Relaxed surfaces of Nb15O37 (C2/m)

Miller indices refer to the conventional cell with roughly a = 20.8 Å, b = 3.8 Å, c = 19.4 Å, beta = 108.6°. A slab's termination, or an adsorbate's site, needn't be the most stable one. Unless it was free, the lattice is the bulk crystal's, which may come from another functional.

A (001) slab (15 Nb and 37 O atoms), relaxed in r2SCAN:
52
Lattice="3.8148 0 0 -1.9074 10.406 0 0 0 31.5983" pbc="T T F"
O 1.907 -0.001 7.454
O 0 2.046 7.563
O 1.907 4.362 7.577
O 0 6.043 7.578
O 1.907 8.359 7.564
Nb 0 -0.001 7.954
Nb 0 3.825 8.016
Nb 1.907 6.58 8.016
O 0 -0.001 9.69
O 0 3.872 9.762
O 1.907 6.532 9.763
O 0 10.405 11.677
O 0 2.009 11.785
O 1.907 4.344 11.763
O 0 6.061 11.763
O 1.907 8.396 11.787
Nb 0 -0.001 11.97
Nb 0 3.815 11.977
Nb 1.907 6.59 11.978
O 0 0 13.801
O 0 3.927 13.811
O 1.907 6.477 13.812
Nb 0 0 15.799
O 1.907 0 15.799
O 0 2.004 15.8
Nb 0 3.813 15.799
O 1.907 4.334 15.799
O 0 6.072 15.799
Nb 1.907 6.593 15.8
O 1.907 8.402 15.799
O 0 0 17.798
O 0 3.929 17.786
O 1.907 6.479 17.787
Nb 0 0.001 19.629
Nb 0 3.816 19.62
Nb 1.907 6.591 19.622
O 0 2.01 19.812
O 1.907 4.345 19.835
O 0 6.062 19.836
O 1.907 8.397 19.813
O 1.907 0.001 19.922
O 0 3.874 21.836
O 1.907 6.534 21.836
O 0 0.001 21.908
Nb 0 0.001 23.645
Nb 0 3.826 23.582
Nb 1.907 6.581 23.583
O 0 2.047 24.035
O 1.907 4.363 24.02
O 0 6.044 24.021
O 1.907 8.36 24.035
O 1.907 0.001 24.144

A (001) slab with F added as an adsorbate (1 F, 30 Nb and 74 O atoms), relaxed in r2SCAN with the first 60 atoms held:
105
Lattice="7.6296 0 0 -1.9074 10.406 0 0 0 31.5983" pbc="T T F"
O 1.907 -0.001 6.204
O 5.722 -0.001 6.204
O 0 2.046 6.313
O 3.815 2.046 6.313
O 1.907 4.362 6.327
O 5.722 4.362 6.327
O 0 6.043 6.328
O 3.815 6.043 6.328
O 1.907 8.359 6.314
O 5.722 8.359 6.314
Nb 0 -0.001 6.704
Nb 3.815 -0.001 6.704
Nb 0 3.825 6.766
Nb 3.815 3.825 6.766
Nb 1.907 6.58 6.766
Nb 5.722 6.58 6.766
O 0 -0.001 8.44
O 3.815 -0.001 8.44
O 0 3.872 8.512
O 3.815 3.872 8.512
O 1.907 6.532 8.513
O 5.722 6.532 8.513
O 0 10.405 10.427
O 3.815 10.405 10.427
O 0 2.009 10.535
O 3.815 2.009 10.535
O 1.907 4.344 10.513
O 5.722 4.344 10.513
O 0 6.061 10.513
O 3.815 6.061 10.513
O 1.907 8.396 10.537
O 5.722 8.396 10.537
Nb 0 -0.001 10.72
Nb 3.815 -0.001 10.72
Nb 0 3.815 10.727
Nb 3.815 3.815 10.727
Nb 1.907 6.59 10.728
Nb 5.722 6.59 10.728
O 0 0 12.551
O 3.815 0 12.551
O 0 3.927 12.561
O 3.815 3.927 12.561
O 1.907 6.477 12.562
O 5.722 6.477 12.562
Nb 0 0 14.549
O 1.907 0 14.549
Nb 3.815 0 14.549
O 5.722 0 14.549
O 0 2.004 14.55
O 3.815 2.004 14.55
Nb 0 3.813 14.549
Nb 3.815 3.813 14.549
O 1.907 4.334 14.549
O 5.722 4.334 14.549
O 0 6.072 14.549
O 3.815 6.072 14.549
Nb 1.907 6.593 14.55
Nb 5.722 6.593 14.55
O 1.907 8.402 14.549
O 5.722 8.402 14.549
O 0.017 0.037 16.518
O 3.832 0.001 16.515
O -0.009 3.912 16.549
O 3.805 3.951 16.5
O 5.717 6.439 16.495
O 1.894 6.462 16.502
Nb 5.701 6.601 18.345
Nb 0.087 0.014 18.364
Nb 3.901 0.006 18.359
Nb -0.023 3.816 18.45
Nb 3.793 3.819 18.351
Nb 1.884 6.6 18.351
O 5.699 8.406 18.435
O 3.79 2.01 18.496
O 1.896 4.358 18.544
O 5.695 4.352 18.545
O -0.02 6.091 18.543
O 3.796 6.075 18.512
O 1.886 8.409 18.492
O 1.916 0.013 18.633
O 5.728 0.016 18.631
O -0.019 2.003 18.603
O 3.795 3.851 20.482
O 1.941 6.569 20.492
O 5.654 6.599 20.492
O -0.019 3.968 20.567
O 5.725 10.209 20.559
O 1.915 10.386 20.579
Nb 3.793 3.804 22.238
Nb 1.886 6.575 22.246
Nb 5.709 6.553 22.248
Nb 5.726 10.311 22.301
Nb 1.914 10.387 22.324
Nb -0.013 3.742 22.409
O -0.008 1.915 22.519
O 1.928 4.375 22.58
O 5.663 4.377 22.576
O -0.015 6.123 22.583
O 3.792 2.013 22.691
O 3.793 6.029 22.682
O 1.917 8.354 22.715
O 5.676 8.314 22.786
O -0.011 10.342 22.791
O 3.803 10.37 22.795
F -0.027 4.01 24.327

A (001) slab (30 Nb and 74 O atoms), relaxed in r2SCAN with the first 60 atoms held:
104
Lattice="7.6296 0 0 -1.9074 10.406 0 0 0 31.5983" pbc="T T F"
O 1.907 -0.001 6.204
O 5.722 -0.001 6.204
O 0 2.046 6.313
O 3.815 2.046 6.313
O 1.907 4.362 6.327
O 5.722 4.362 6.327
O 0 6.043 6.328
O 3.815 6.043 6.328
O 1.907 8.359 6.314
O 5.722 8.359 6.314
Nb 0 -0.001 6.704
Nb 3.815 -0.001 6.704
Nb 0 3.825 6.766
Nb 3.815 3.825 6.766
Nb 1.907 6.58 6.766
Nb 5.722 6.58 6.766
O 0 -0.001 8.44
O 3.815 -0.001 8.44
O 0 3.872 8.512
O 3.815 3.872 8.512
O 1.907 6.532 8.513
O 5.722 6.532 8.513
O 0 10.405 10.427
O 3.815 10.405 10.427
O 0 2.009 10.535
O 3.815 2.009 10.535
O 1.907 4.344 10.513
O 5.722 4.344 10.513
O 0 6.061 10.513
O 3.815 6.061 10.513
O 1.907 8.396 10.537
O 5.722 8.396 10.537
Nb 0 -0.001 10.72
Nb 3.815 -0.001 10.72
Nb 0 3.815 10.727
Nb 3.815 3.815 10.727
Nb 1.907 6.59 10.728
Nb 5.722 6.59 10.728
O 0 0 12.551
O 3.815 0 12.551
O 0 3.927 12.561
O 3.815 3.927 12.561
O 1.907 6.477 12.562
O 5.722 6.477 12.562
Nb 0 0 14.549
O 1.907 0 14.549
Nb 3.815 0 14.549
O 5.722 0 14.549
O 0 2.004 14.55
O 3.815 2.004 14.55
Nb 0 3.813 14.549
Nb 3.815 3.813 14.549
O 1.907 4.334 14.549
O 5.722 4.334 14.549
O 0 6.072 14.549
O 3.815 6.072 14.549
Nb 1.907 6.593 14.55
Nb 5.722 6.593 14.55
O 1.907 8.402 14.549
O 5.722 8.402 14.549
O 0.014 0 16.548
O 3.828 0 16.548
O -0.008 3.928 16.537
O 3.807 3.928 16.537
O 1.9 6.479 16.537
O 5.715 6.479 16.537
Nb 0.06 0.001 18.379
Nb 3.874 0.001 18.379
Nb -0.017 3.816 18.371
Nb 3.798 3.816 18.371
Nb 1.891 6.592 18.372
Nb 5.706 6.592 18.372
O -0.019 2.009 18.562
O 3.796 2.009 18.561
O 1.893 4.345 18.585
O 5.708 4.345 18.585
O -0.014 6.063 18.586
O 3.8 6.063 18.585
O 1.889 8.398 18.562
O 5.704 8.399 18.561
O 1.906 0 18.677
O 5.721 0 18.677
O -0.011 3.872 20.586
O 3.803 3.872 20.586
O 1.896 6.535 20.586
O 5.711 6.536 20.586
O 3.81 0 20.658
O 7.625 -0.001 20.658
Nb -0.01 3.825 22.333
Nb 3.804 3.824 22.332
Nb 1.897 6.581 22.333
Nb 5.712 6.581 22.333
Nb 3.809 -0.001 22.394
Nb 7.624 0 22.395
O -0.009 2.047 22.786
O 3.805 2.046 22.785
O 1.897 4.362 22.771
O 5.712 4.362 22.77
O -0.01 6.043 22.77
O 3.805 6.044 22.77
O 1.898 8.359 22.786
O 5.713 8.359 22.786
O 1.899 0 22.893
O 5.714 0 22.893
